Relaxed structures: P4/mmm TiAl(001) on Pnnm FeAs2(101)

9 cells of TiAl(001) on 2 of FeAs2(101), with [010] along [1-1-1]; the film is strained by +0.3% and +0.0% in the plane and −0.1% along its normal. The learned potential PET-MAD placed the film on the substrate, for up to three pairs of terminations. DFT then relaxed up to 6 Å on each side of the interface, with the rest of the substrate held and the rest of the film rigid, and the same atoms of each slab alone.

The interface (27 Al, 72 As, 36 Fe and 27 Ti atoms), relaxed in r2SCAN+rVV10:
162
Lattice="5.9521 5.9724 0 -5.9521 5.9724 0 0 0 46.08" pbc="T T F"
As 0.867 1.219 6.717
As -3.843 4.206 6.711
As 2.109 4.206 6.711
As 0.867 7.192 6.717
Fe 0.061 5.087 7.139
Fe -3.034 8.074 7.141
Fe 2.918 8.074 7.141
Fe 0.061 11.059 7.139
As -0.834 2.955 7.287
As -2.14 5.944 7.287
As 3.812 5.944 7.287
As -0.834 8.928 7.287
As 2.159 2.828 9.154
As -5.133 5.809 9.155
As 0.819 5.809 9.155
As 2.159 8.8 9.154
Fe -0.011 3.637 9.589
Fe -2.964 6.624 9.587
Fe 2.988 6.624 9.587
Fe -0.011 9.609 9.589
As -0.828 1.507 9.992
As -2.146 4.496 9.993
As 3.806 4.496 9.993
As -0.828 7.479 9.992
As 0.818 4.431 11.629
As -3.794 7.417 11.629
As 2.158 7.417 11.629
As 0.818 10.403 11.629
Fe 0 2.266 12.078
Fe -2.976 5.252 12.078
Fe 2.976 5.252 12.078
Fe 0 8.238 12.078
As -2.158 3.087 12.527
As -0.818 6.073 12.527
As 5.134 6.073 12.527
As -2.158 9.059 12.527
As 0.818 3.058 14.142
As -3.794 6.044 14.142
As 2.158 6.044 14.142
As 0.818 9.03 14.142
Fe 0 0.893 14.591
Fe -2.976 3.879 14.591
Fe 2.976 3.879 14.591
Fe 0 6.865 14.591
As -0.818 4.7 15.039
As -2.158 7.686 15.039
As 3.794 7.686 15.039
As -0.818 10.672 15.039
As 0.818 1.685 16.655
As -3.794 4.671 16.655
As 2.158 4.671 16.655
As 0.818 7.657 16.655
Fe 0 5.492 17.104
Fe -2.976 8.478 17.104
Fe 2.976 8.478 17.104
Fe 0 11.464 17.104
As -0.818 3.327 17.552
As -2.158 6.313 17.552
As 3.794 6.313 17.552
As -0.818 9.299 17.552
As 2.158 3.298 19.168
As -5.134 6.284 19.168
As 0.818 6.284 19.168
As 2.158 9.27 19.168
Fe 0 4.119 19.617
Fe -2.976 7.105 19.617
Fe 2.976 7.105 19.617
Fe 0 10.091 19.617
As -0.818 1.954 20.065
As -2.158 4.94 20.065
As 3.794 4.94 20.065
As -0.818 7.926 20.065
As 0.818 4.911 21.681
As -3.794 7.897 21.681
As 2.158 7.897 21.681
As 0.818 10.884 21.681
Fe 0 2.746 22.13
Fe -2.976 5.732 22.13
Fe 2.976 5.732 22.13
Fe 0 8.718 22.13
As -2.158 3.567 22.578
As -0.818 6.553 22.578
As 5.134 6.553 22.578
As -2.158 9.539 22.578
As 0.824 3.529 24.193
As -3.79 6.526 24.185
As 2.163 6.52 24.189
As 0.812 9.513 24.186
Fe -2.985 4.384 24.645
Fe 0.009 7.349 24.627
Fe 0.018 1.385 24.652
Fe 2.969 4.368 24.672
As -2.164 2.203 25.044
As -0.799 5.175 25.038
As 5.133 5.209 25.059
As -2.16 8.175 25.054
As 0.818 8.036 26.749
As 0.918 2.02 26.826
As -3.819 5.053 26.825
As 2.107 5.003 26.854
Fe 0.012 5.899 27.139
Fe 2.905 8.893 27.095
Fe -2.93 8.903 27.184
Fe 0.026 11.906 27.169
As -0.854 3.674 27.525
As -2 6.767 27.496
As -0.823 9.802 27.498
As 3.759 6.767 27.601
Ti 1.338 6.687 29.223
Ti 0.995 3.087 29.327
Ti 1.025 10.371 29.267
Ti -2.568 2.74 29.408
Ti 3.306 4.672 29.385
Ti -3.508 6.777 29.354
Ti -0.612 0.707 29.529
Ti -1.011 5.16 29.493
Ti -1.014 8.326 29.456
Al -0.821 2.818 31.435
Al -2.929 4.75 31.401
Al 1.159 4.834 31.389
Al 3.186 6.705 31.408
Al 1.165 8.619 31.371
Al -2.924 8.71 31.416
Al -0.824 10.597 31.415
Al -4.876 6.718 31.545
Al -0.854 6.746 31.538
Ti 3.127 4.726 33.438
Ti -0.865 4.773 33.425
Ti -2.896 6.721 33.442
Ti 5.109 6.718 33.438
Ti -0.861 8.678 33.427
Ti 3.123 8.72 33.439
Ti 1.114 2.792 33.457
Ti 1.169 6.726 33.474
Ti 1.115 10.656 33.459
Al -0.858 2.742 35.443
Al -2.842 4.733 35.443
Al 1.126 4.733 35.443
Al -4.826 6.724 35.443
Al -0.858 6.724 35.443
Al 3.11 6.724 35.443
Al -2.842 8.715 35.443
Al 1.126 8.715 35.443
Al -0.858 10.706 35.443
Ti 1.127 2.742 37.477
Ti -0.857 4.733 37.477
Ti 3.111 4.733 37.477
Ti -2.841 6.724 37.477
Ti 1.127 6.724 37.477
Ti 5.095 6.724 37.477
Ti -0.857 8.714 37.477
Ti 3.111 8.714 37.477
Ti 1.127 10.705 37.477
Al -0.857 2.743 39.383
Al -2.841 4.734 39.383
Al 1.127 4.734 39.383
Al -4.825 6.725 39.383
Al -0.857 6.725 39.383
Al 3.111 6.725 39.383
Al -2.841 8.716 39.383
Al 1.127 8.716 39.383
Al -0.857 10.706 39.383

The strained slab of P4/mmm TiAl(001) alone (27 Al and 27 Ti atoms), relaxed in r2SCAN+rVV10:
54
Lattice="5.9521 5.9724 0 -5.9521 5.9724 0 0 0 23.04" pbc="T T F"
Ti -0.685 0.903 6.569
Ti -2.668 2.894 6.569
Ti 1.299 2.892 6.569
Ti -4.651 4.883 6.569
Ti -0.685 4.883 6.569
Ti 3.283 4.884 6.568
Ti -2.668 6.874 6.568
Ti 1.3 6.874 6.569
Ti -0.685 8.864 6.568
Al -0.685 2.892 8.498
Al -2.668 4.883 8.498
Al 1.299 4.883 8.498
Al -4.653 6.874 8.498
Al -0.685 6.874 8.498
Al 3.283 6.874 8.498
Al -2.669 8.865 8.497
Al 1.299 8.865 8.498
Al -0.685 10.855 8.497
Ti -0.685 0.902 10.528
Ti -2.669 2.893 10.529
Ti 1.3 2.893 10.528
Ti -4.653 4.883 10.528
Ti -0.685 4.883 10.529
Ti 3.283 4.883 10.528
Ti -2.669 6.874 10.529
Ti 1.299 6.874 10.528
Ti -0.685 8.865 10.528
Al -0.684 2.893 12.518
Al -2.669 4.883 12.518
Al 1.3 4.883 12.518
Al -4.653 6.874 12.518
Al -0.685 6.874 12.518
Al 3.284 6.874 12.518
Al -2.668 8.865 12.518
Al 1.299 8.865 12.518
Al -0.685 10.856 12.518
Ti -0.683 0.902 14.552
Ti -2.667 2.892 14.552
Ti 1.301 2.892 14.552
Ti -4.651 4.883 14.552
Ti -0.683 4.883 14.552
Ti 3.285 4.883 14.552
Ti -2.667 6.874 14.552
Ti 1.301 6.874 14.552
Ti -0.683 8.865 14.552
Al -0.684 2.893 16.458
Al -2.668 4.884 16.458
Al 1.3 4.884 16.458
Al -4.652 6.875 16.458
Al -0.684 6.875 16.458
Al 3.284 6.875 16.458
Al -2.668 8.866 16.458
Al 1.3 8.866 16.458
Al -0.684 10.857 16.458
